Relaxed structures: I41/a SrMoO4(101) on P63/mmc WS2(0001)

2 cells of SrMoO4(101) on 8 of WS2(0001), with [010] along [1-100]; the film is strained by +1.8% and −3.0% in the plane and +0.6% along its normal. The learned potential PET-MAD placed the film on the substrate, for up to three pairs of terminations. DFT then relaxed up to 6 Å on each side of the interface, with the rest of the substrate held and the rest of the film rigid, and the same atoms of each slab alone.

The interface (16 Mo, 64 O, 64 S, 16 Sr and 32 W atoms), relaxed in r2SCAN+rVV10:
192
Lattice="0 5.4861 0 -12.6696 0 0 0 0 56" pbc="T T F"
S -11.085 0.913 6.558
S -7.917 0.913 6.558
S -4.75 0.913 6.558
S -1.583 0.913 6.558
S -9.501 3.656 6.558
S -6.334 3.656 6.558
S -3.166 3.656 6.558
S 0.001 3.656 6.558
W -9.503 1.827 8.119
W -6.335 1.827 8.119
W -3.168 1.827 8.119
W 0 1.827 8.119
W -11.086 4.57 8.119
W -7.919 4.57 8.119
W -4.752 4.57 8.119
W -1.584 4.57 8.119
S -11.086 0.914 9.682
S -7.918 0.914 9.682
S -4.751 0.914 9.682
S -1.584 0.914 9.682
S -9.502 3.657 9.682
S -6.335 3.657 9.682
S -3.167 3.657 9.682
S 0 3.657 9.682
S -9.502 1.829 12.734
S -6.335 1.829 12.734
S -3.167 1.829 12.734
S 0 1.829 12.734
S -11.086 4.572 12.734
S -7.918 4.572 12.734
S -4.751 4.572 12.734
S -1.584 4.572 12.734
W -11.086 0.914 14.296
W -7.918 0.914 14.296
W -4.751 0.914 14.296
W -1.584 0.914 14.296
W -9.502 3.657 14.296
W -6.335 3.657 14.296
W -3.167 3.657 14.296
W 0 3.657 14.296
S -9.502 1.829 15.858
S -6.335 1.829 15.858
S -3.167 1.829 15.858
S 0 1.829 15.858
S -11.086 4.572 15.858
S -7.918 4.572 15.858
S -4.751 4.572 15.858
S -1.584 4.572 15.858
S -11.086 0.914 18.944
S -7.918 0.914 18.944
S -4.751 0.914 18.944
S -1.584 0.914 18.944
S -9.502 3.657 18.944
S -6.335 3.657 18.944
S -3.167 3.657 18.944
S 0 3.657 18.944
W -9.502 1.829 20.506
W -6.335 1.829 20.506
W -3.167 1.829 20.506
W 0 1.829 20.506
W -11.086 4.572 20.506
W -7.918 4.572 20.506
W -4.751 4.572 20.506
W -1.584 4.572 20.506
S -11.086 0.914 22.068
S -7.918 0.914 22.068
S -4.751 0.914 22.068
S -1.584 0.914 22.068
S -9.502 3.657 22.068
S -6.335 3.657 22.068
S -3.167 3.657 22.068
S 0 3.657 22.068
S -11.08 4.548 25.138
S -9.485 1.808 25.151
S -6.32 1.806 25.198
S -3.178 1.81 25.193
S -0.012 1.807 25.155
S -7.902 4.549 25.177
S -1.603 4.55 25.175
S -4.745 4.552 25.208
W -11.078 0.894 26.699
W -7.925 0.892 26.74
W -1.587 0.893 26.737
W -12.665 3.644 26.711
W -9.502 3.633 26.719
W -4.741 0.893 26.775
W -6.334 3.638 26.758
W -3.163 3.628 26.768
S -12.651 1.815 28.276
S -9.518 1.808 28.289
S -6.35 1.797 28.312
S -3.147 1.8 28.333
S -7.94 4.548 28.309
S -4.747 4.545 28.34
S -1.557 4.549 28.305
S -11.085 4.562 28.255
O -4.661 1.574 30.973
O -10.982 4.269 31.066
Sr -6.511 3.198 31.235
Sr -0.187 0.403 31.264
O -8.793 2.528 31.433
O -2.506 5.299 31.365
O -1.517 2.502 31.862
O -7.873 5.24 31.89
Mo -3.915 0.497 32.155
Mo -10.222 3.181 32.218
O -11.329 1.805 32.501
O -5.016 4.614 32.484
O -6.342 1.737 33.211
O -0.033 4.458 33.241
Mo -7.558 0.451 33.464
Mo -1.247 3.172 33.46
O -3.491 1.31 33.688
O -9.845 4.006 33.755
O -8.965 1.255 34.19
O -2.645 3.999 34.178
O -0.695 1.865 34.538
O -7.016 4.63 34.546
Sr -11.265 0.437 34.726
Sr -4.933 3.193 34.716
Sr -2.323 0.436 35.884
Sr -8.653 3.182 35.895
O -6.595 1.696 36.042
O -0.266 4.439 36.047
O -10.982 2.402 36.397
O -4.647 5.145 36.397
O -3.757 2.397 36.811
O -10.092 5.14 36.811
Mo -6.044 0.432 37.156
Mo -12.378 3.175 37.156
O -0.897 1.881 37.45
O -7.232 4.624 37.45
O -8.514 1.708 38.077
O -2.179 4.451 38.077
Mo -9.699 0.411 38.37
Mo -3.364 3.154 38.37
O -5.653 1.187 38.718
O -11.988 3.93 38.718
O -11.096 1.181 39.133
O -4.761 3.925 39.133
O -2.833 1.897 39.506
O -9.168 4.64 39.506
Sr -0.764 0.423 39.619
Sr -7.099 3.166 39.619
Sr -4.469 0.419 40.844
Sr -10.804 3.162 40.844
O -8.733 1.691 40.961
O -2.398 4.434 40.961
O -0.473 2.402 41.336
O -6.807 5.145 41.336
O -5.917 2.397 41.75
O -12.252 5.14 41.75
Mo -8.204 0.432 42.095
Mo -1.869 3.175 42.095
O -3.057 1.881 42.389
O -9.392 4.624 42.389
O -10.674 1.708 43.016
O -4.339 4.451 43.016
Mo -11.859 0.411 43.309
Mo -5.524 3.154 43.309
O -7.813 1.187 43.657
O -1.479 3.93 43.657
O -0.586 1.181 44.072
O -6.921 3.925 44.072
O -4.993 1.897 44.445
O -11.328 4.64 44.445
Sr -2.924 0.423 44.558
Sr -9.259 3.166 44.558
Sr -6.657 0.408 45.761
Sr -0.322 3.151 45.761
O -10.893 1.734 45.922
O -4.558 4.477 45.922
O -2.621 2.351 46.264
O -8.955 5.094 46.264
O -8.071 2.308 46.791
O -1.736 5.051 46.791
Mo -10.35 0.423 46.998
Mo -4.015 3.166 46.998
O -5.231 1.883 47.245
O -11.566 4.626 47.245
O -0.252 1.773 47.996
O -6.587 4.516 47.996
Mo -1.336 0.388 48.327
Mo -7.671 3.131 48.327
O -10.065 1.113 48.581
O -3.73 3.856 48.581
O -2.763 1.058 49.095
O -9.098 3.801 49.095
Sr -5.067 0.449 49.204
Sr -11.402 3.192 49.204
O -6.896 2.083 49.51
O -0.561 4.826 49.51

The strained slab of I41/a SrMoO4(101) alone (16 Mo, 64 O and 16 Sr atoms), relaxed in r2SCAN+rVV10:
96
Lattice="0 5.4861 0 -12.6696 0 0 0 0 32" pbc="T T F"
O -4.683 1.504 6.728
O -11.018 4.247 6.728
Sr -0.181 0.392 7.023
Sr -6.516 3.136 7.023
O -8.82 2.527 7.155
O -2.486 5.271 7.155
O -1.521 2.476 7.652
O -7.856 5.219 7.652
Mo -3.916 0.455 7.917
Mo -10.251 3.198 7.917
O -11.34 1.815 8.244
O -5.005 4.558 8.244
O -6.355 1.71 8.992
O -0.021 4.453 8.992
Mo -7.568 0.421 9.234
Mo -1.233 3.164 9.234
O -3.517 1.278 9.452
O -9.851 4.021 9.452
O -8.97 1.234 9.958
O -2.635 3.977 9.958
O -0.685 1.859 10.315
O -7.02 4.602 10.316
Sr -11.266 0.43 10.486
Sr -4.931 3.173 10.486
Sr -2.329 0.428 11.65
Sr -8.664 3.171 11.65
O -6.604 1.685 11.813
O -0.269 4.429 11.813
O -10.988 2.393 12.166
O -4.653 5.136 12.166
O -3.762 2.387 12.58
O -10.097 5.13 12.58
Mo -6.049 0.422 12.926
Mo -12.384 3.165 12.926
O -0.903 1.871 13.219
O -7.238 4.614 13.219
O -8.519 1.698 13.847
O -2.185 4.441 13.847
Mo -9.705 0.401 14.14
Mo -3.37 3.144 14.14
O -5.659 1.177 14.487
O -11.994 3.92 14.487
O -11.102 1.172 14.903
O -4.767 3.915 14.903
O -2.839 1.887 15.275
O -9.173 4.63 15.275
Sr -0.77 0.413 15.389
Sr -7.104 3.156 15.389
Sr -4.475 0.409 16.614
Sr -10.81 3.152 16.614
O -8.739 1.681 16.731
O -2.404 4.424 16.731
O -0.478 2.393 17.105
O -6.813 5.136 17.105
O -5.923 2.387 17.519
O -12.257 5.13 17.519
Mo -8.209 0.422 17.865
Mo -1.875 3.165 17.865
O -3.063 1.871 18.159
O -9.398 4.614 18.159
O -10.68 1.698 18.786
O -4.345 4.441 18.786
Mo -11.865 0.401 19.079
Mo -5.53 3.144 19.079
O -7.819 1.177 19.427
O -1.484 3.92 19.427
O -0.592 1.172 19.842
O -6.927 3.915 19.842
O -4.999 1.887 20.214
O -11.334 4.63 20.214
Sr -2.93 0.413 20.328
Sr -9.264 3.156 20.328
Sr -6.662 0.398 21.53
Sr -0.328 3.141 21.53
O -10.898 1.724 21.692
O -4.563 4.467 21.692
O -2.626 2.341 22.034
O -8.961 5.085 22.034
O -8.076 2.298 22.56
O -1.742 5.041 22.56
Mo -10.356 0.413 22.767
Mo -4.021 3.156 22.767
O -5.237 1.873 23.015
O -11.572 4.616 23.015
O -0.258 1.764 23.765
O -6.593 4.507 23.765
Mo -1.342 0.378 24.097
Mo -7.677 3.121 24.097
O -10.071 1.103 24.351
O -3.736 3.846 24.351
O -2.769 1.049 24.865
O -9.104 3.792 24.865
Sr -5.073 0.44 24.974
Sr -11.408 3.183 24.974
O -6.901 2.074 25.28
O -0.566 4.817 25.28
